Relaxed crystal structures

ZrMoN2 (P63/mmc), relaxed in r2SCAN:
{"group": "P6_3/mmc", "cell": {"a": 2.919, "c": 11.913}, "sites": [["Zr", "2a", 0, 0, 0], ["Mo", "2b", 0, 0, 0.25], ["N", "4f", "1/3", "2/3", 0.1405]]}
